Relaxed crystal structures

CsSbAs (C2/m), relaxed in r2SCAN+rVV10:
{"group": "C2/m", "cell": {"a": 14.209, "b": 3.914, "c": 9.862, "beta": 125.48}, "sites": [["Cs", "4i", 0.8151, 0, 0.3325], ["Sb", "4i", 0.9325, 0, 0.0671], ["As", "4i", 0.5336, 0, 0.2845]]}

BaSbI (P21/m), relaxed in r2SCAN+rVV10:
{"group": "P2_1/m", "cell": {"a": 4.754, "b": 4.542, "c": 10.475, "beta": 91.66}, "sites": [["Ba", "2e", 0.7329, 0.25, 0.2625], ["Sb", "2e", 0.1983, 0.25, 0.0053], ["I", "2e", 0.7583, 0.25, 0.6193]]}

SbTeI (C2/m), relaxed in r2SCAN+rVV10:
{"group": "C2/m", "cell": {"a": 13.864, "b": 4.251, "c": 10.789, "beta": 137.65}, "sites": [["Sb", "4i", 0.3768, 0, 0.2446], ["Te", "4i", 0.0807, 0, 0.9046], ["I", "4i", 0.7834, 0, 0.3641]]}

CsKSb (P63/mmc), relaxed in r2SCAN+rVV10:
{"group": "P6_3/mmc", "cell": {"a": 6.211, "c": 14.604}, "sites": [["Cs", "2a", 0, 0, 0], ["Cs", "2b", 0, 0, 0.25], ["K", "4f", "1/3", "2/3", 0.1011], ["Sb", "4f", "1/3", "2/3", 0.6481]]}

Cs2Sb (Pnma), relaxed in r2SCAN+rVV10:
{"group": "Pnma", "cell": {"a": 16.054, "b": 6.346, "c": 11.128}, "sites": [["Cs", "4c", -0.0048, 0.25, 0.8273], ["Cs", "4c", 0.245, 0.25, 0.745], ["Cs", "4c", 0.5583, 0.25, 0.082], ["Cs", "4c", 0.7929, 0.25, 0.0877], ["Sb", "4c", 0.153, 0.25, 0.0959], ["Sb", "4c", 0.3335, 0.25, 0.069]]}

CsKSb (Pnma), relaxed in r2SCAN+rVV10:
{"group": "Pnma", "cell": {"a": 16.47, "b": 5.905, "c": 10.397}, "sites": [["Cs", "4c", 1.0078, 0.25, 0.829], ["K", "4c", 0.2536, 0.25, 0.7665], ["Cs", "4c", 0.5585, 0.25, 0.0749], ["K", "4c", 0.7825, 0.25, 0.0671], ["Sb", "4c", 0.1606, 0.25, 0.105], ["Sb", "4c", 0.338, 0.25, 0.0984]]}

CsSbAs (I-4), relaxed in r2SCAN+rVV10:
{"group": "I-4", "cell": {"a": 10.898, "c": 8.644}, "sites": [["Cs", "8g", 0.3106, 0.0711, 0.4579], ["Sb", "8g", 0.0467, 0.1284, 0.1853], ["As", "8g", 0.2367, 0.0977, 0.0086]]}

CsKSb (Pnma), relaxed in r2SCAN+rVV10:
{"group": "Pnma", "cell": {"a": 15.324, "b": 6.015, "c": 10.795}, "sites": [["Cs", "4c", 1.005, 0.25, 0.81], ["K", "4c", 0.2535, 0.25, 0.7462], ["K", "4c", 0.5666, 0.25, 0.0779], ["Cs", "4c", 0.8031, 0.25, 0.0853], ["Sb", "4c", 0.154, 0.25, 0.1141], ["Sb", "4c", 0.3425, 0.25, 0.0669]]}

CsKSb (Pnma), relaxed in r2SCAN+rVV10:
{"group": "Pnma", "cell": {"a": 15.574, "b": 6.144, "c": 10.509}, "sites": [["Cs", "4c", 0.9944, 0.25, 0.8119], ["Cs", "4c", 0.2417, 0.25, 0.7436], ["K", "4c", 0.567, 0.25, 0.0869], ["K", "4c", 0.7978, 0.25, 0.0942], ["Sb", "4c", 0.162, 0.25, 0.0895], ["Sb", "4c", 0.3507, 0.25, 0.069]]}
